Relaxed crystal structures

Co2SbTe2 (P63/mmc), relaxed in r2SCAN+rVV10:
{"group": "P6_3/mmc", "cell": {"a": 3.796, "c": 16.189}, "sites": [["Co", "4e", 0, 0, 0.1695], ["Sb", "2c", "1/3", "2/3", 0.25], ["Te", "4f", "1/3", "2/3", 0.5897]]}

SrCo2Ge2 (I4/mmm), relaxed in r2SCAN+rVV10:
{"group": "I4/mmm", "cell": {"a": 4.006, "c": 10.766}, "sites": [["Sr", "2a", 0, 0, 0], ["Co", "4d", 0, 0.5, 0.25], ["Ge", "4e", 0, 0, 0.3595]]}

SrCo2Ge2 (I4/mmm), relaxed in LDA:
{"group": "I4/mmm", "cell": {"a": 3.93, "c": 10.592}, "sites": [["Sr", "2a", 0, 0, 0], ["Co", "4d", 0, 0.5, 0.25], ["Ge", "4e", 0, 0, 0.3608]]}

BaCo2N2 (I4/mcm), relaxed in r2SCAN+rVV10:
{"group": "I4/mcm", "cell": {"a": 6.025, "c": 8.912}, "sites": [["Ba", "4a", 0, 0, 0.25], ["Co", "8h", 0.132, 0.632, 0], ["N", "8h", 0.3362, 0.8362, 0]]}

KCo2N2 (I4/mcm), relaxed in r2SCAN+rVV10:
{"group": "I4/mcm", "cell": {"a": 6.004, "c": 9.12}, "sites": [["K", "4a", 0, 0, 0.25], ["Co", "8h", 0.1342, 0.6342, 0], ["N", "8h", 0.3378, 0.8378, 0]]}

KCo2N2 (I4/mcm), relaxed in LDA:
{"group": "I4/mcm", "cell": {"a": 5.885, "c": 9.12}, "sites": [["K", "4a", 0, 0, 0.25], ["Co", "8h", 0.1337, 0.6337, 0], ["N", "8h", 0.338, 0.838, 0]]}

Zr2Co2Zn (Immm), relaxed in r2SCAN+rVV10:
{"group": "Immm", "cell": {"a": 4.109, "b": 5.124, "c": 7.45}, "sites": [["Zr", "4i", 0, 0, 0.2913], ["Co", "4g", 0, 0.2816, 0], ["Zn", "2b", 0, 0.5, 0.5]]}

Zr2Co2Zn (P4/mbm), relaxed in r2SCAN+rVV10:
{"group": "P4/mbm", "cell": {"a": 6.938, "c": 3.324}, "sites": [["Zr", "4h", 0.1802, 0.6802, 0.5], ["Co", "4g", 0.3811, 0.8811, 0], ["Zn", "2a", 0, 0, 0]]}
